Relaxed crystal structures

YTi4N5 (Immm), relaxed in r2SCAN:
{"group": "Immm", "cell": {"a": 3.068, "b": 4.406, "c": 15.465}, "sites": [["Y", "2a", 0, 0, 0], ["Ti", "4i", 0, 0, 0.2051], ["Ti", "4i", 0, 0, 0.3935], ["N", "2d", 0.5, 0, 0.5], ["N", "4j", 0.5, 0, 0.1121], ["N", "4j", 0.5, 0, 0.3002]]}

ScZr4N5 (Immm), relaxed in r2SCAN:
{"group": "Immm", "cell": {"a": 3.233, "b": 4.564, "c": 16.152}, "sites": [["Sc", "2a", 0, 0, 0], ["Zr", "4i", 0, 0, 0.2006], ["Zr", "4i", 0, 0, 0.4006], ["N", "2d", 0.5, 0, 0.5], ["N", "4j", 0.5, 0, 0.0984], ["N", "4j", 0.5, 0, 0.3005]]}

YZr4N5 (Immm), relaxed in r2SCAN:
{"group": "Immm", "cell": {"a": 3.279, "b": 4.641, "c": 16.404}, "sites": [["Y", "2a", 0, 0, 0], ["Zr", "4i", 0, 0, 0.2024], ["Zr", "4i", 0, 0, 0.3981], ["N", "2d", 0.5, 0, 0.5], ["N", "4j", 0.5, 0, 0.1053], ["N", "4j", 0.5, 0, 0.3003]]}

ScHf4N5 (Immm), relaxed in r2SCAN:
{"group": "Immm", "cell": {"a": 3.198, "b": 4.509, "c": 15.977}, "sites": [["Sc", "2a", 0, 0, 0], ["Hf", "4i", 0, 0, 0.2002], ["Hf", "4i", 0, 0, 0.4008], ["N", "2d", 0.5, 0, 0.5], ["N", "4j", 0.5, 0, 0.1004], ["N", "4j", 0.5, 0, 0.3006]]}

YTi4N5 (R-3m), relaxed in r2SCAN:
{"group": "R-3m", "cell": {"a": 3.071, "c": 37.898}, "sites": [["Y", "3a", 0, 0, 0], ["Ti", "6c", 0, 0, 0.1984], ["Ti", "6c", 0, 0, 0.4047], ["N", "6c", 0, 0, 0.1033], ["N", "6c", 0, 0, 0.2925], ["N", "3b", 0, 0, 0.5]]}

YZr4N5 (R-3m), relaxed in r2SCAN:
{"group": "R-3m", "cell": {"a": 3.281, "c": 40.157}, "sites": [["Y", "3a", 0, 0, 0], ["Zr", "6c", 0, 0, 0.1994], ["Zr", "6c", 0, 0, 0.4023], ["N", "6c", 0, 0, 0.1013], ["N", "6c", 0, 0, 0.2965], ["N", "3b", 0, 0, 0.5]]}
